Relaxed structures: Yb3Si5 on CdSe(10-10)

The contact is strained to fit the semiconductor's face, in one or more orientations, and the learned potential PET-MAD chose the terminations. DFT then relaxed each cell, with the semiconductor's middle held.

A periodic cell with two interfaces (Cd24Se26Si26Yb22), relaxed in r2SCAN:
98
Lattice="4.3461 7.0889 0 -4.3461 7.0889 0 -2.1628 -2.6889 41.7377" pbc="T T T"
Se 0 0.879 0.627
Cd 0 3.544 0.627
Se 0 7.968 0.627
Cd 0 10.633 0.627
Se 0 4.424 3.136
Cd -4.346 7.089 3.136
Cd 0 7.088 3.136
Se 0 11.513 3.136
Cd -2.173 3.544 4.391
Se -2.173 7.968 4.391
Se 2.173 7.968 4.391
Cd -2.173 10.633 4.391
Cd -2.123 6.92 6.812
Cd 2.131 6.919 6.812
Se -2.174 4.208 7.01
Se 2.183 4.207 7.01
Cd 0.005 10.228 8.229
Se 0.004 0.484 8.291
Cd 0.005 3.21 8.284
Se 0.004 7.559 8.455
Yb -2.354 6.157 10.183
Yb 2.365 6.157 10.183
Se 0.006 4.347 10.682
Se 0.007 11.113 10.761
Si 0.01 0.395 12.301
Yb -2.033 2.742 12.327
Yb -2.295 9.831 12.326
Si 0.009 8.666 14.069
Si 0.011 4.12 14.164
Si 0.009 1.67 14.277
Yb -2.164 6.502 14.33
Yb 2.186 6.502 14.33
Si -4.336 5.126 15.955
Si 0.011 7.608 16.131
Yb -2.161 2.835 16.176
Si 0.011 5.226 16.228
Yb -2.165 9.924 16.176
Si 0.011 0.437 16.255
Si 0.009 11.156 18.081
Si 0.009 1.669 18.217
Si 0.008 4.03 18.191
Yb -2.165 6.448 18.179
Yb 2.184 6.449 18.179
Si 0.009 8.761 18.175
Yb -2.178 2.925 20.043
Yb -2.152 10.014 20.043
Si -4.337 5.341 20.076
Si 0.009 5.366 20.108
Si 0.009 7.777 20.347
Si 0.009 0.658 20.357
Si -4.337 3.893 21.953
Si 0.009 3.883 21.96
Yb -2.168 6.309 21.968
Yb 2.183 6.309 21.968
Si 0.008 0.64 23.638
Si 0.008 7.727 23.633
Si -4.339 5.32 23.854
Si 0.007 5.317 23.857
Yb -2.166 2.964 23.985
Yb -2.165 10.053 23.985
Yb -2.166 6.486 25.607
Yb 2.181 6.486 25.607
Si 0.009 1.702 25.757
Si 0.009 8.791 25.753
Si -4.338 4.164 25.918
Si 0.008 4.166 25.92
Yb -2.166 3.228 27.767
Yb -2.165 10.317 27.767
Cd -4.338 7.325 27.916
Cd 0.008 7.32 27.912
Se -2.167 6.022 29.064
Se 2.182 6.022 29.064
Se 0.007 2.432 29.696
Se 0.007 9.518 29.695
Cd -4.338 5.101 30.78
Cd 0.008 5.104 30.781
Yb -2.164 1.037 31.252
Yb -2.164 8.126 31.252
Se 0.009 1.62 33.384
Cd -4.337 4.455 33.422
Cd 0.009 4.454 33.423
Se 0.009 8.709 33.384
Se -2.164 5.203 34.833
Se 2.182 5.203 34.833
Cd -2.164 0.775 34.877
Cd -2.164 7.864 34.877
Se -2.163 1.735 37.347
Cd -2.163 4.4 37.347
Cd 2.183 4.4 37.347
Se -2.163 8.824 37.347
Cd 0.01 0.855 38.601
Se -4.336 5.279 38.601
Se 0.01 5.279 38.601
Cd 0.01 7.944 38.601
Se -4.336 1.735 41.11
Se 0.01 1.735 41.11
Cd -4.336 4.4 41.11
Cd 0.01 4.4 41.11

A periodic cell with two interfaces (Cd24Se27Si19Yb16), relaxed in r2SCAN:
86
Lattice="4.3461 7.0889 0 -4.3461 7.0889 0 -0.0304 -1.7167 37.1769" pbc="T T T"
Se 0 0.879 0.627
Cd 0 3.544 0.627
Se 0 7.968 0.627
Cd 0 10.633 0.627
Cd 0 0 3.136
Se 0 4.424 3.136
Cd 0 7.088 3.136
Se 0 11.513 3.136
Cd -2.173 3.544 4.391
Cd 2.173 3.544 4.391
Se -2.173 7.968 4.391
Se 2.173 7.968 4.391
Se 2.209 4.502 6.89
Cd -2.232 7.077 6.913
Cd 2.265 7.18 6.891
Se -2.212 4.388 6.994
Cd 0.11 3.56 8.086
Se -0.006 0.887 8.308
Se 0.043 7.943 8.261
Cd -0.13 10.739 8.315
Yb 2.256 9.129 9.988
Cd -0.335 6.67 10.612
Se -0.154 4.044 10.816
Se 0.106 10.999 10.958
Se 2.095 7.282 12.037
Se -2.384 7.571 12.076
Cd -0.076 8.891 12.705
Yb 2.007 4.395 12.778
Yb -2.192 4.73 12.912
Si -0.018 5.622 14.733
Si -0.063 3.194 14.754
Si -0.039 10.495 14.765
Yb -2.19 8.098 14.93
Yb 2.128 8.072 14.895
Si -0.032 -0.321 16.482
Yb -2.15 4.469 16.729
Yb 2.084 4.468 16.715
Si -0.028 6.832 16.722
Si -0.018 9.218 16.719
Si -0.034 2.082 16.802
Si -0.038 10.523 18.634
Si -0.035 12.873 18.631
Si -0.034 5.671 18.695
Yb -2.212 8.088 18.691
Yb 2.146 8.086 18.691
Si -0.038 3.312 18.81
Si -0.032 -0.022 20.616
Yb -2.238 4.647 20.613
Yb 2.168 4.645 20.612
Si -0.032 6.942 20.62
Si -0.035 9.299 20.564
Si -0.033 2.384 21.01
Yb -2.07 8.089 22.533
Yb 2.003 8.09 22.534
Si -0.033 10.638 22.507
Si -0.034 5.771 22.577
Si -0.034 13.075 22.682
Yb -2.208 4.586 24.254
Yb 2.14 4.585 24.253
Si -0.034 9.582 24.55
Se -0.034 2.717 25.015
Cd -1.938 8.774 26.126
Cd 1.872 8.778 26.128
Se -2.165 6.171 26.581
Se 2.093 6.173 26.578
Yb -0.034 4.373 27.36
Se -2.209 2.78 28.803
Se 2.146 2.779 28.8
Cd -2.453 5.501 29.095
Cd 2.391 5.499 29.09
Cd -0.031 2.103 30.218
Se -0.03 6.197 30.201
Cd -0.032 8.907 30.23
Se -0.033 -0.577 30.441
Se -0.03 2.707 32.786
Cd -0.03 5.372 32.786
Se -0.03 9.796 32.786
Cd -0.03 12.461 32.786
Se -2.203 6.252 34.04
Se 2.143 6.252 34.04
Cd -2.203 8.916 34.04
Cd 2.143 8.916 34.04
Se -2.203 2.707 36.55
Se 2.143 2.707 36.55
Cd -2.203 5.372 36.55
Cd 2.143 5.372 36.55
